Relaxed structures from a DFT study of these cases:
- solid Hf(acac)3(OiPr); molecular crystal, 4 formula units per primitive cell, hypothetical packing copied from the Zr analogue
- gaseous Hf(acac)3(OiPr); 4 formula units per primitive cell, hypothetical packing copied from the Zr analogue

They can include metastable forms, forms that only their symmetry keeps from distorting, and reference structures, such as a clean host or a free molecule. Many lattices were held, and may come from another functional.

The crystal (HfC18H28O7), relaxed in rev-vdW-DF2 with the lattice free:
{"group": "Pna2_1", "cell": {"a": 8.347, "b": 29.388, "c": 8.142}, "sites": [["C", "4a", 0.0133, 0.1312, 0.4178], ["C", "4a", 0.0159, 0.0444, 0.0521], ["C", "4a", 0.0193, 0.7587, 0.3551], ["C", "4a", 0.0212, 0.6543, 0.8007], ["C", "4a", 0.0223, 0.3551, 0.125], ["C", "4a", 0.026, 0.2134, 0.9867], ["C", "4a", 0.0657, 0.6284, 0.3415], ["C", "4a", 0.096, 0.6345, 0.5108], ["C", "4a", 0.1061, 0.5123, 0.0121], ["C", "4a", 0.1072, 0.988, 0.5536], ["C", "4a", 0.1314, 0.7731, 0.2377], ["C", "4a", 0.1354, 0.2313, 0.1184], ["C", "4a", 0.1395, 0.8849, 0.0023], ["C", "4a", 0.1683, 0.7437, 0.0911], ["C", "4a", 0.1791, 0.0328, 0.1173], ["C", "4a", 0.2074, 0.6236, 0.2293], ["C", "4a", 0.2119, 0.926, 0.9155], ["C", "4a", 0.2374, 0.4775, 0.0001], ["H", "4a", 0.0102, 0.86, 0.7884], ["H", "4a", 0.0239, 0.3734, 0.3795], ["H", "4a", 0.027, 0.5038, 0.1163], ["H", "4a", 0.0317, 0.5112, 0.9005], ["H", "4a", 0.0338, 0.2751, 0.8439], ["H", "4a", 0.0387, 0.3144, 0.3427], ["H", "4a", 0.0623, 0.1614, 0.4808], ["H", "4a", 0.0795, 0.2256, 0.2394], ["H", "4a", 0.0818, 0.0218, 0.6023], ["H", "4a", 0.0931, 0.7131, 0.0876], ["H", "4a", 0.1049, 0.1042, 0.4215], ["H", "4a", 0.1248, 0.9541, 0.9091], ["H", "4a", 0.1504, 0.7638, 0.9779], ["H", "4a", 0.1514, 0.6574, 0.8179], ["H", "4a", 0.1524, 0.5468, 0.0312], ["H", "4a", 0.1629, 0.2676, 0.1021], ["H", "4a", 0.1683, 0.6222, 0.101], ["H", "4a", 0.1817, 0.4378, 0.483], ["H", "4a", 0.1848, 0.9978, 0.1645], ["H", "4a", 0.2044, 0.2336, 0.5943], ["H", "4a", 0.2088, 0.1522, 0.7462], ["H", "4a", 0.2105, 0.0571, 0.2153], ["H", "4a", 0.221, 0.6335, 0.5504], ["H", "4a", 0.2228, 0.0929, 0.7601], ["H", "4a", 0.2274, 0.8567, 0.9997], ["H", "4a", 0.2308, 0.5373, 0.5194], ["H", "4a", 0.2469, 0.9169, 0.7892], ["H", "4a", 0.2483, 0.2119, 0.1165], ["Hf", "4a", 0.1856, 0.8745, 0.3843], ["O", "4a", 0.0023, 0.9146, 0.4986], ["O", "4a", 0.0191, 0.8284, 0.5018], ["O", "4a", 0.0736, 0.372, 0.7759], ["O", "4a", 0.1079, 0.8957, 0.17], ["O", "4a", 0.1733, 0.3518, 0.0883], ["O", "4a", 0.1962, 0.4385, 0.942], ["O", "4a", 0.2087, 0.8108, 0.2479]]}

A free molecule (18 C, 28 H, 1 Hf and 7 O atoms), relaxed in rev-vdW-DF2:
54
pbc="F F F"
H 3.478 -1.639 3.102
H -2.035 -3.164 -2.247
H -0.36 2.778 -3.776
H 2.588 -3.835 2.87
H 0.838 -3.803 2.469
H 2.014 -4.197 1.208
H 3.568 1.819 2.95
H 4.715 1.333 1.693
H 4.658 0.423 3.242
H -3.917 -1.827 0.344
H -2.925 -3.087 1.093
H -3.624 -3.365 -0.536
H -0.529 -3.183 -4.059
H 1.157 -2.823 -3.56
H 0.2 -1.572 -4.368
H -2.718 2.734 -3.487
H -3.194 2.805 -1.758
H -3.292 1.266 -2.627
H 2.882 3.263 -2.553
H 1.962 3.128 -4.091
H 2.93 1.75 -3.469
H -1.672 3.235 1.249
H -0.911 3.288 2.864
H -2.686 3.103 2.717
H -2.546 0.892 4.124
H -0.772 1.097 4.251
H -1.45 -0.403 3.555
H -2.356 0.87 1.624
O 1.094 -1.762 0.784
O 2.31 0.597 0.937
O -1.379 -1.097 0.275
O 0.432 -0.984 -1.797
O -1.223 1.211 -0.974
O 1.427 1.479 -1.288
O -0.304 0.999 1.626
C 2.828 -1.255 2.317
C -1.473 -2.395 -1.717
C -0.195 2.243 -2.841
C 1.913 -2.123 1.708
C 3.001 0.068 1.876
C -1.938 -1.986 -0.451
C -0.313 -1.893 -2.318
C -1.31 1.848 -2.079
C 1.118 2.066 -2.39
C 1.85 -3.574 2.1
C 4.058 0.947 2.487
C -3.178 -2.616 0.13
C 0.14 -2.412 -3.657
C -2.705 2.193 -2.532
C 2.28 2.593 -3.187
C -1.717 2.827 2.27
C -1.584 0.687 3.628
C -1.542 1.311 2.236
Hf 0.406 0.143 0.033

A free molecule (18 C, 28 H, 1 Hf and 7 O atoms), relaxed in rev-vdW-DF2:
54
pbc="F F F"
H 0.139 3.151 -3.84
H -3.869 -0.458 1.974
H 1.91 -0.468 4.237
H -2.242 3.129 -3.889
H -2.906 1.592 -3.243
H -2.986 3.059 -2.257
H 3.339 2.077 -3.075
H 3.168 3.545 -2.101
H 2.492 3.501 -3.766
H -3.011 -3.091 -0.111
H -3.796 -1.909 -1.167
H -4.437 -2.18 0.487
H -3.562 1.294 3.518
H -2.648 2.669 2.817
H -1.837 1.563 3.936
H 1.03 -2.673 4.301
H 1.125 -3.504 2.713
H -0.429 -2.866 3.271
H 3.748 2.054 2.66
H 3.071 1.597 4.26
H 2.262 2.826 3.231
H 2.476 -2.883 -0.334
H 3.057 -2.538 -1.987
H 2.193 -4.068 -1.643
H 0.445 -3.46 -3.508
H 1.325 -1.932 -3.819
H -0.407 -1.893 -3.385
H 0.114 -2.772 -1.119
O -1.132 1.466 -1.267
O 1.509 1.741 -1.159
O -1.491 -0.938 -0.301
O -0.977 1.101 1.479
O 0.527 -1.321 1.336
O 1.724 1.079 1.297
O 1.008 -0.936 -1.365
C 0.159 2.579 -2.913
C -2.915 -0.267 1.484
C 1.606 -0.334 3.199
C -1.051 2.157 -2.349
C 1.389 2.371 -2.267
C -2.574 -1.054 0.365
C -2.122 0.78 1.969
C 0.928 -1.381 2.549
C 2.002 0.829 2.527
C -2.365 2.517 -2.987
C 2.663 2.918 -2.852
C -3.526 -2.117 -0.12
C -2.587 1.615 3.131
C 0.656 -2.677 3.269
C 2.822 1.877 3.229
C 2.241 -2.994 -1.403
C 0.547 -2.407 -3.199
C 0.918 -2.303 -1.723
Hf 0.276 0.332 -0.087
